Relaxed structures from a DFT study of these cases:
- Nb (Im-3m)
- pseudomorphic Nb on W(100)

They can include metastable forms and reference structures, such as a clean host or a free molecule. Learned potentials proposed many of the starting structures, and made any amorphous part.

Whole layers (NbW10, net moment 0.1 μB), relaxed in r2SCAN+rVV10 with the first 2 atoms held:
11
Lattice="3.1616 0 0 0 3.1616 0 0 0 36.2" pbc="T T F"
W 0 0 2
W 1.581 1.581 3.581
W 0 0 5.156
W 1.581 1.581 6.734
W 0 0 8.317
W 1.581 1.581 9.894
W 0 0 11.482
W 1.581 1.581 13.047
W 0 0 14.648
W 1.581 1.581 16.219
Nb 0 0 17.786

Whole layers (NbW10), relaxed in PBEsol with the first 2 atoms held:
11
Lattice="3.1545 0 0 0 3.1545 0 0 0 36.1185" pbc="T T F"
W 0 0 1.996
W 1.577 1.577 3.573
W 0 0 5.141
W 1.577 1.577 6.717
W 0 0 8.296
W 1.577 1.577 9.87
W 0 0 11.453
W 1.577 1.577 13.013
W 0 0 14.617
W 1.577 1.577 16.181
Nb 0 0 17.729

Whole layers (NbW10), relaxed in rev-vdW-DF2 with the first 2 atoms held:
11
Lattice="3.172 0 0 0 3.172 0 0 0 36.3191" pbc="T T F"
W 0 0 2.007
W 1.586 1.586 3.593
W 0 0 5.172
W 1.586 1.586 6.755
W 0 0 8.343
W 1.586 1.586 9.924
W 0 0 11.516
W 1.586 1.586 13.085
W 0 0 14.697
W 1.586 1.586 16.271
Nb 0 0 17.831

Whole layers (NbW10), relaxed in RPBE with the first 2 atoms held:
11
Lattice="3.1975 0 0 0 3.1975 0 0 0 36.6112" pbc="T T F"
W 0 0 2.023
W 1.599 1.599 3.621
W 0 0 5.215
W 1.599 1.599 6.81
W 0 0 8.41
W 1.599 1.599 10.005
W 0 0 11.609
W 1.599 1.599 13.192
W 0 0 14.814
W 1.599 1.599 16.404
Nb 0 0 17.972

Whole layers (Nb2W10, net moment 0.6 μB), relaxed in r2SCAN+rVV10 with the first 2 atoms held:
12
Lattice="3.1616 0 0 0 3.1616 0 0 0 36.2" pbc="T T F"
W 0 0 2
W 1.581 1.581 3.581
W 0 0 5.155
W 1.581 1.581 6.735
W 0 0 8.31
W 1.581 1.581 9.898
W 0 0 11.471
W 1.581 1.581 13.057
W 0 0 14.626
W 1.581 1.581 16.222
Nb 0 0 17.845
Nb 1.581 1.581 19.502

Whole layers (Nb2W10), relaxed in PBEsol with the first 2 atoms held:
12
Lattice="3.1545 0 0 0 3.1545 0 0 0 36.1185" pbc="T T F"
W 0 0 1.996
W 1.577 1.577 3.573
W 0 0 5.139
W 1.577 1.577 6.717
W 0 0 8.287
W 1.577 1.577 9.872
W 0 0 11.44
W 1.577 1.577 13.024
W 0 0 14.587
W 1.577 1.577 16.183
Nb 0 0 17.796
Nb 1.577 1.577 19.419

Whole layers (Nb2W10), relaxed in rev-vdW-DF2 with the first 2 atoms held:
12
Lattice="3.172 0 0 0 3.172 0 0 0 36.3191" pbc="T T F"
W 0 0 2.007
W 1.586 1.586 3.593
W 0 0 5.17
W 1.586 1.586 6.756
W 0 0 8.334
W 1.586 1.586 9.927
W 0 0 11.504
W 1.586 1.586 13.097
W 0 0 14.669
W 1.586 1.586 16.272
Nb 0 0 17.896
Nb 1.586 1.586 19.54

Whole layers (Nb2W10), relaxed in RPBE with the first 2 atoms held:
12
Lattice="3.1975 0 0 0 3.1975 0 0 0 36.6112" pbc="T T F"
W 0 0 2.023
W 1.599 1.599 3.621
W 0 0 5.214
W 1.599 1.599 6.811
W 0 0 8.402
W 1.599 1.599 10.009
W 0 0 11.599
W 1.599 1.599 13.204
W 0 0 14.79
W 1.599 1.599 16.405
Nb 0 0 18.045
Nb 1.599 1.599 19.704

Whole layers (Nb3W10, net moment 0.8 μB), relaxed in r2SCAN+rVV10 with the first 2 atoms held:
13
Lattice="3.1616 0 0 0 3.1616 0 0 0 36.2" pbc="T T F"
W 0 0 2
W 1.581 1.581 3.581
W 0 0 5.154
W 1.581 1.581 6.735
W 0 0 8.312
W 1.581 1.581 9.892
W 0 0 11.477
W 1.581 1.581 13.049
W 0 0 14.643
W 1.581 1.581 16.194
Nb 0 0 17.875
Nb 1.581 1.581 19.575
Nb 0 0 21.189

Whole layers (Nb3W10), relaxed in PBEsol with the first 2 atoms held:
13
Lattice="3.1545 0 0 0 3.1545 0 0 0 36.1185" pbc="T T F"
W 0 0 1.995
W 1.577 1.577 3.573
W 0 0 5.138
W 1.577 1.577 6.717
W 0 0 8.289
W 1.577 1.577 9.865
W 0 0 11.446
W 1.577 1.577 13.016
W 0 0 14.607
W 1.577 1.577 16.152
Nb 0 0 17.823
Nb 1.577 1.577 19.506
Nb 0 0 21.09

Whole layers (Nb3W10), relaxed in rev-vdW-DF2 with the first 2 atoms held:
13
Lattice="3.172 0 0 0 3.172 0 0 0 36.3191" pbc="T T F"
W 0 0 2.007
W 1.586 1.586 3.593
W 0 0 5.17
W 1.586 1.586 6.758
W 0 0 8.34
W 1.586 1.586 9.924
W 0 0 11.516
W 1.586 1.586 13.095
W 0 0 14.696
W 1.586 1.586 16.251
Nb 0 0 17.933
Nb 1.586 1.586 19.631
Nb 0 0 21.233

Whole layers (Nb3W10), relaxed in RPBE with the first 2 atoms held:
13
Lattice="3.1975 0 0 0 3.1975 0 0 0 36.6112" pbc="T T F"
W 0 0 2.023
W 1.599 1.599 3.621
W 0 0 5.212
W 1.599 1.599 6.811
W 0 0 8.405
W 1.599 1.599 10.002
W 0 0 11.605
W 1.599 1.599 13.195
W 0 0 14.808
W 1.599 1.599 16.376
Nb 0 0 18.073
Nb 1.599 1.599 19.793
Nb 0 0 21.41

Whole layers (NbW10, net moment 0.5 μB), relaxed in r2SCAN+rVV10 with the first 2 atoms held:
11
Lattice="3.1616 0 0 0 3.1616 0 0 0 36.2" pbc="T T F"
W 0 0 2
W 1.581 1.581 3.581
W 0 0 5.154
W 1.581 1.581 6.736
W 0 0 8.314
W 1.581 1.581 9.898
W 0 0 11.472
W 1.581 1.581 13.057
W 0 0 14.622
Nb 1.581 1.581 16.282
W 0 0 17.762

Whole layers (NbW10), relaxed in PBEsol with the first 2 atoms held:
11
Lattice="3.1545 0 0 0 3.1545 0 0 0 36.1185" pbc="T T F"
W 0 0 1.996
W 1.577 1.577 3.573
W 0 0 5.14
W 1.577 1.577 6.717
W 0 0 8.294
W 1.577 1.577 9.87
W 0 0 11.446
W 1.577 1.577 13.019
W 0 0 14.596
Nb 1.577 1.577 16.234
W 0 0 17.682

Whole layers (NbW10), relaxed in rev-vdW-DF2 with the first 2 atoms held:
11
Lattice="3.172 0 0 0 3.172 0 0 0 36.3191" pbc="T T F"
W 0 0 2.007
W 1.586 1.586 3.593
W 0 0 5.17
W 1.586 1.586 6.755
W 0 0 8.341
W 1.586 1.586 9.926
W 0 0 11.51
W 1.586 1.586 13.092
W 0 0 14.674
Nb 1.586 1.586 16.327
W 0 0 17.79

Whole layers (NbW10, net moment 0.6 μB), relaxed in RPBE with the first 2 atoms held:
11
Lattice="3.1975 0 0 0 3.1975 0 0 0 36.6112" pbc="T T F"
W 0 0 2.023
W 1.599 1.599 3.621
W 0 0 5.214
W 1.599 1.599 6.811
W 0 0 8.409
W 1.599 1.599 10.008
W 0 0 11.604
W 1.599 1.599 13.202
W 0 0 14.791
Nb 1.599 1.599 16.465
W 0 0 17.942
